Relaxed structures: InP0.4375Sb0.5625/In0.375Ga0.625As0.3125Sb0.6875 on GaSb(001)

Each layer is strained to the substrate's lattice, and an alloy is one quasirandom cell.

Bulk In0.375Ga0.625As0.3125Sb0.6875, strained in its (001) plane (5 As, 10 Ga, 6 In and 11 Sb atoms), relaxed in r2SCAN+rVV10:
32
Lattice="8.6394 0 0 0 8.6394 0 0 0 12.2883" pbc="T T T"
Ga 4.32 0.104 0.618
Ga 4.307 4.233 0.628
Ga 0.014 4.343 0.685
In 8.635 8.616 0.667
Sb 2.166 4.353 2.166
Sb 6.477 4.355 2.17
Sb 2.262 8.596 2.274
Sb 6.374 8.601 2.278
Ga 2.214 6.423 3.77
Ga 6.431 6.442 3.791
In 2.099 2.205 3.913
In 6.548 2.193 3.939
Sb 0.017 6.466 5.263
Sb 4.307 6.349 5.383
As 0.019 2.184 5.488
Sb 4.308 2.273 5.571
In 0.098 0.048 6.992
In 4.222 8.584 7.037
In 0.008 4.282 7.067
Ga 4.312 4.354 7.129
As 2.27 4.321 8.539
As 6.369 4.306 8.529
As 2.163 0.015 8.647
Sb 6.479 0.006 8.628
Ga 6.445 6.346 9.933
Ga 2.195 6.454 9.878
Ga 2.275 2.202 9.96
Ga 6.349 2.281 10.017
Sb 0.011 6.364 11.339
Sb 0.004 2.273 11.38
As 4.304 2.186 11.47
Sb 4.309 6.473 11.465

A superlattice of the two layers (6 As, 15 Ga, 33 In, 9 P and 33 Sb atoms), relaxed in r2SCAN:
96
Lattice="8.6394 0 0 0 8.6394 0 0 0 37.5506" pbc="T T T"
In 8.619 4.312 0.552
In 0.086 0.007 0.739
In 4.36 4.355 0.818
In 4.191 8.636 0.909
P 2.086 0.036 2.345
Sb 2.082 4.319 2.338
Sb 6.516 0.006 2.442
Sb 6.579 4.293 2.442
In 2.096 6.632 3.847
In 2.058 2.047 3.946
In 6.499 6.47 4.132
In 6.648 2.145 4.212
P 0.126 2.134 5.63
Sb 4.262 2.144 5.651
Sb 0.088 6.491 5.729
Sb 4.2 6.492 5.655
In 0.145 0.168 7.241
In 0.156 4.139 7.218
In 4.157 0.001 7.392
In 4.139 4.316 7.373
Sb 6.52 0.056 8.831
Sb 6.516 4.273 8.849
P 2.097 0.048 8.867
P 2.093 4.268 8.875
In 2.04 6.484 10.209
In 2.134 2.153 10.35
In 6.663 6.507 10.483
In 6.477 2.138 10.623
P 0.072 2.145 11.893
P 4.227 2.104 11.857
P 0.121 6.52 11.9
Sb 4.266 6.514 11.901
In 0.07 4.331 13.243
In 4.272 4.137 13.344
In 0.147 0.022 13.363
In 4.144 0.168 13.514
Sb 6.516 4.24 14.938
P 2.096 0.104 15.037
Sb 6.512 0.079 14.976
Sb 2.142 4.284 15.057
In 6.418 6.466 16.548
In 2.191 6.655 16.48
In 2.023 2.059 16.711
In 6.646 2.173 16.789
Sb 0.007 6.423 18.157
Sb 4.316 2.121 18.335
P 0.031 2.21 18.319
Sb 4.289 6.52 18.308
Ga 0.023 4.223 19.609
In 8.63 0.073 19.747
Ga 4.305 4.322 19.777
Ga 4.329 8.634 19.877
Sb 2.11 4.346 21.212
Sb 6.535 4.348 21.205
Sb 2.216 8.574 21.406
Sb 6.425 8.579 21.424
Ga 2.151 6.389 22.846
Ga 6.499 6.4 22.868
In 2.098 2.216 22.979
In 6.554 2.211 23.005
Sb 4.31 6.323 24.381
Sb 0.019 6.448 24.386
As 0.022 2.187 24.547
Sb 4.312 2.276 24.613
In 4.227 8.564 26.036
In 0.098 0.06 26.05
In 0.011 4.261 26.134
Ga 4.313 4.358 26.147
As 6.359 4.303 27.542
As 2.284 4.315 27.553
As 2.18 0.014 27.665
Sb 6.466 0.008 27.652
Ga 6.439 6.338 28.933
Ga 2.204 6.444 28.873
Ga 2.285 2.208 28.963
Ga 6.343 2.292 29.022
Sb 0.015 6.336 30.309
Sb 0.007 2.299 30.362
As 4.303 2.201 30.46
Sb 4.308 6.462 30.457
Ga 4.316 0.112 31.844
Ga 4.304 4.233 31.917
In 0.004 8.608 31.86
Ga 0.015 4.351 31.986
Sb 6.386 8.607 33.445
Sb 2.173 4.356 33.466
Sb 6.466 4.362 33.462
Sb 2.254 8.6 33.463
Ga 2.236 6.477 34.999
Ga 6.406 6.507 35.002
In 2.085 2.157 35.148
In 6.564 2.138 35.152
Sb 0.008 6.536 36.428
Sb 4.315 6.508 36.619
As 0.009 2.11 36.715
Sb 4.319 2.149 36.757
